Relaxed structures: Immm RbO(011) on F-43m ZnSe(110)

7 cells of RbO(011) on 6 of ZnSe(110), with [31-1] along [1-10]; the film is strained by +3.3% and −1.9% in the plane and −0.3% along its normal. The learned potential PET-MAD placed the film on the substrate, for up to three pairs of terminations. DFT then relaxed up to 6 Å on each side of the interface, with the rest of the substrate held and the rest of the film rigid, and the same atoms of each slab alone.

The interface (56 O, 56 Rb, 60 Se and 60 Zn atoms), relaxed in r2SCAN+rVV10:
232
Lattice="7.9828 0 0 0 16.9341 0 0 0 50.4" pbc="T T F"
Se 3.988 4.356 6.553
Se 7.98 4.356 6.553
Se 3.988 10.001 6.553
Se 7.98 10.001 6.553
Se 3.988 15.646 6.553
Se 7.98 15.646 6.553
Zn 1.991 3.236 7.185
Zn 5.983 3.236 7.185
Zn 1.991 8.88 7.185
Zn 5.983 8.88 7.185
Zn 1.991 14.525 7.185
Zn 5.983 14.525 7.185
Zn 0.001 5.633 8.622
Zn 3.992 5.633 8.622
Zn 0.001 11.277 8.622
Zn 3.992 11.277 8.622
Zn 0.001 16.922 8.622
Zn 3.992 16.922 8.622
Se 1.995 1.408 8.723
Se 5.987 1.408 8.723
Se 1.995 7.052 8.723
Se 5.987 7.052 8.723
Se 1.995 12.697 8.723
Se 5.987 12.697 8.723
Zn 1.997 2.833 10.721
Zn 5.989 2.833 10.721
Se 0.001 4.252 10.678
Se 3.992 4.252 10.678
Zn 1.997 8.478 10.721
Zn 5.989 8.478 10.721
Se 0.001 9.897 10.678
Se 3.992 9.897 10.678
Zn 1.997 14.122 10.721
Zn 5.989 14.122 10.721
Se 0.001 15.541 10.678
Se 3.992 15.541 10.678
Zn 0 0 12.691
Zn 3.991 0 12.691
Se 1.996 1.411 12.691
Se 5.987 1.411 12.691
Zn 0 5.645 12.691
Zn 3.991 5.645 12.691
Se 1.996 7.056 12.691
Se 5.987 7.056 12.691
Zn 0 11.289 12.691
Zn 3.991 11.289 12.691
Se 1.996 12.701 12.691
Se 5.987 12.701 12.691
Zn 1.996 2.822 14.687
Zn 5.987 2.822 14.687
Se 0 4.234 14.687
Se 3.991 4.234 14.687
Zn 1.996 8.467 14.687
Zn 5.987 8.467 14.687
Se 0 9.878 14.687
Se 3.991 9.878 14.687
Zn 1.996 14.112 14.687
Zn 5.987 14.112 14.687
Se 0 15.523 14.687
Se 3.991 15.523 14.687
Zn 0 0 16.682
Zn 3.991 0 16.682
Se 1.996 1.411 16.682
Se 5.987 1.411 16.682
Zn 0 5.645 16.682
Zn 3.991 5.645 16.682
Se 1.996 7.056 16.682
Se 5.987 7.056 16.682
Zn 0 11.289 16.682
Zn 3.991 11.289 16.682
Se 1.996 12.701 16.682
Se 5.987 12.701 16.682
Zn 1.996 2.822 18.678
Zn 5.987 2.822 18.678
Se 0 4.234 18.678
Se 3.991 4.234 18.678
Zn 1.996 8.467 18.678
Zn 5.987 8.467 18.678
Se 0 9.878 18.678
Se 3.991 9.878 18.678
Zn 1.996 14.112 18.678
Zn 5.987 14.112 18.678
Se 0 15.523 18.678
Se 3.991 15.523 18.678
Zn -0.001 0.014 20.643
Zn 3.995 0.013 20.642
Zn 4 5.655 20.645
Zn 7.981 5.655 20.647
Zn 3.991 11.31 20.637
Zn 7.982 11.306 20.646
Se 1.998 1.429 20.7
Se 5.989 1.433 20.707
Se 1.998 7.071 20.694
Se 5.989 7.079 20.702
Se 1.996 12.727 20.71
Se 5.988 12.724 20.698
Se 4.009 4.219 22.65
Se 3.985 9.884 22.644
Zn 2.007 2.815 22.744
Se 0.006 4.224 22.655
Zn 1.978 8.481 22.713
Se 7.965 9.89 22.66
Se 0.002 15.52 22.653
Se 4.003 15.517 22.652
Zn 6.007 2.785 22.782
Zn 5.978 8.45 22.761
Zn 1.997 14.105 22.766
Zn 5.996 14.087 22.756
Zn 0.037 0.393 24.202
Zn 4.042 0.423 24.162
Zn 7.976 6.039 24.202
Zn 3.964 6.058 24.162
Zn 3.962 11.709 24.173
Zn 7.967 11.675 24.251
Se 2.041 1.532 24.821
Se 1.982 7.21 24.789
Se 5.968 7.151 24.824
Se 5.957 12.819 24.838
Se 6.027 1.524 24.884
Se 1.979 12.839 24.859
Rb 5.095 3.767 27.896
Rb 2.839 11.055 27.946
Rb 7.415 13.517 27.941
Rb 3.94 15.87 27.879
Rb 0.517 1.423 27.983
Rb 6.266 8.659 27.971
Rb 1.711 6.239 28.056
O 5.732 1.141 28.586
O 2.339 3.583 28.596
O 6.903 5.992 28.58
O 3.482 8.427 28.616
O 0.053 10.838 28.562
O 4.601 13.253 28.587
O 1.173 15.678 28.566
O 0.673 11.681 29.627
O 5.213 14.113 29.643
O 1.8 16.518 29.629
O 6.327 1.99 29.662
O 2.956 4.394 29.687
O 7.492 6.815 29.679
O 4.094 9.266 29.687
Rb 3.558 1.71 30.205
Rb 0.134 4.135 30.216
Rb 4.721 6.558 30.21
Rb 1.288 9.005 30.213
Rb 5.856 11.428 30.197
Rb 2.422 13.837 30.197
Rb 6.975 16.242 30.203
Rb 6.292 2.095 32.515
Rb 2.881 4.513 32.517
Rb 7.441 6.935 32.519
Rb 4.025 9.355 32.52
Rb 0.599 11.773 32.513
Rb 5.156 14.191 32.514
Rb 1.735 16.609 32.511
O 3.536 1.856 33.041
O 0.115 4.275 33.041
O 4.677 6.694 33.041
O 1.256 9.113 33.041
O 5.817 11.533 33.041
O 2.396 13.952 33.041
O 6.957 16.371 33.041
O 7.509 0.231 34.208
O 4.088 2.65 34.208
O 0.666 5.069 34.208
O 5.228 7.488 34.208
O 1.807 9.908 34.208
O 6.369 12.327 34.208
O 2.947 14.746 34.208
Rb 1.33 2.401 34.731
Rb 5.891 4.82 34.731
Rb 2.47 7.239 34.731
Rb 7.032 9.658 34.731
Rb 3.611 12.077 34.731
Rb 0.189 14.496 34.731
Rb 4.751 16.916 34.731
Rb 7.528 0.301 37.045
Rb 4.106 2.72 37.045
Rb 0.685 5.139 37.045
Rb 5.247 7.559 37.045
Rb 1.826 9.978 37.045
Rb 6.387 12.397 37.045
Rb 2.966 14.816 37.045
O 4.778 0.05 37.567
O 1.357 2.469 37.567
O 5.919 4.888 37.567
O 2.497 7.307 37.567
O 7.059 9.726 37.567
O 3.638 12.146 37.567
O 0.217 14.565 37.567
O 5.33 0.844 38.735
O 1.908 3.263 38.735
O 6.47 5.682 38.735
O 3.049 8.101 38.735
O 7.61 10.521 38.735
O 4.189 12.94 38.735
O 0.768 15.359 38.735
Rb 2.572 0.595 39.258
Rb 7.133 3.014 39.258
Rb 3.712 5.433 39.258
Rb 0.291 7.852 39.258
Rb 4.852 10.271 39.258
Rb 1.431 12.69 39.258
Rb 5.993 15.11 39.258
Rb 5.262 0.952 41.578
Rb 1.841 3.371 41.578
Rb 6.402 5.791 41.578
Rb 2.981 8.21 41.578
Rb 7.543 10.629 41.578
Rb 4.121 13.048 41.578
Rb 0.7 15.467 41.578
O 2.494 0.718 42.111
O 7.056 3.138 42.111
O 3.635 5.557 42.111
O 0.214 7.976 42.111
O 4.775 10.395 42.111
O 1.354 12.814 42.111
O 5.916 15.233 42.111
O 3.068 1.526 43.261
O 7.629 3.946 43.261
O 4.208 6.365 43.261
O 0.787 8.784 43.261
O 5.348 11.203 43.261
O 1.927 13.622 43.261
O 6.489 16.041 43.261
Rb 0.314 1.318 43.806
Rb 4.876 3.737 43.806
Rb 1.454 6.157 43.806
Rb 6.016 8.576 43.806
Rb 2.595 10.995 43.806
Rb 7.157 13.414 43.806
Rb 3.735 15.833 43.806

The strained slab of Immm RbO(011) alone (56 O and 56 Rb atoms), relaxed in r2SCAN+rVV10:
112
Lattice="7.9828 0 0 0 16.9341 0 0 0 30.24" pbc="T T F"
Rb 0.541 1.365 7.213
Rb 5.104 3.785 7.213
Rb 1.683 6.204 7.213
Rb 6.245 8.623 7.214
Rb 2.824 11.042 7.213
Rb 7.385 13.461 7.213
Rb 3.963 15.881 7.213
O 5.752 1.138 7.78
O 2.331 3.558 7.779
O 6.893 5.976 7.779
O 3.472 8.396 7.78
O 0.051 10.815 7.779
O 4.612 13.234 7.779
O 1.19 15.653 7.779
O 6.359 1.975 8.879
O 2.938 4.394 8.879
O 7.5 6.813 8.879
O 4.079 9.232 8.879
O 0.658 11.652 8.878
O 5.219 14.071 8.879
O 1.797 16.49 8.878
Rb 3.564 1.714 9.442
Rb 0.144 4.132 9.443
Rb 4.706 6.551 9.443
Rb 1.285 8.971 9.443
Rb 5.846 11.39 9.443
Rb 2.424 13.809 9.442
Rb 6.986 16.228 9.443
Rb 6.277 2.085 11.748
Rb 2.856 4.504 11.748
Rb 7.417 6.923 11.748
Rb 3.996 9.342 11.748
Rb 0.575 11.762 11.748
Rb 5.136 14.181 11.748
Rb 1.715 16.6 11.748
O 3.51 1.846 12.268
O 0.089 4.265 12.268
O 4.65 6.684 12.268
O 1.229 9.103 12.268
O 5.791 11.522 12.268
O 2.369 13.941 12.268
O 6.931 16.361 12.268
O 7.482 0.221 13.435
O 4.061 2.64 13.435
O 0.64 5.059 13.435
O 5.202 7.478 13.435
O 1.78 9.897 13.435
O 6.342 12.317 13.435
O 2.921 14.736 13.435
Rb 1.303 2.391 13.958
Rb 5.865 4.81 13.958
Rb 2.444 7.229 13.958
Rb 7.005 9.648 13.958
Rb 3.584 12.067 13.958
Rb 0.163 14.486 13.958
Rb 4.724 16.906 13.958
Rb 7.501 0.291 16.273
Rb 4.08 2.71 16.273
Rb 0.659 5.129 16.273
Rb 5.22 7.549 16.273
Rb 1.799 9.968 16.273
Rb 6.361 12.387 16.273
Rb 2.94 14.806 16.273
O 4.752 0.04 16.795
O 1.331 2.459 16.795
O 5.892 4.878 16.795
O 2.471 7.297 16.795
O 7.033 9.716 16.795
O 3.611 12.135 16.795
O 0.19 14.555 16.795
O 5.303 0.834 17.962
O 1.882 3.253 17.962
O 6.444 5.672 17.962
O 3.022 8.091 17.962
O 7.584 10.51 17.962
O 4.163 12.93 17.962
O 0.742 15.349 17.962
Rb 2.545 0.584 18.485
Rb 7.107 3.004 18.485
Rb 3.686 5.423 18.485
Rb 0.264 7.842 18.485
Rb 4.826 10.261 18.485
Rb 1.405 12.68 18.485
Rb 5.966 15.1 18.485
Rb 5.235 0.942 20.805
Rb 1.814 3.361 20.805
Rb 6.376 5.781 20.805
Rb 2.955 8.2 20.805
Rb 7.516 10.619 20.805
Rb 4.095 13.038 20.805
Rb 0.674 15.457 20.805
O 2.468 0.708 21.338
O 7.03 3.127 21.338
O 3.608 5.547 21.338
O 0.187 7.966 21.338
O 4.749 10.385 21.338
O 1.328 12.804 21.338
O 5.889 15.223 21.338
O 3.041 1.516 22.488
O 7.603 3.935 22.488
O 4.182 6.354 22.488
O 0.76 8.774 22.488
O 5.322 11.193 22.488
O 1.901 13.612 22.488
O 6.462 16.031 22.488
Rb 0.288 1.308 23.034
Rb 4.849 3.727 23.034
Rb 1.428 6.146 23.034
Rb 5.99 8.566 23.034
Rb 2.568 10.985 23.034
Rb 7.13 13.404 23.034
Rb 3.709 15.823 23.034
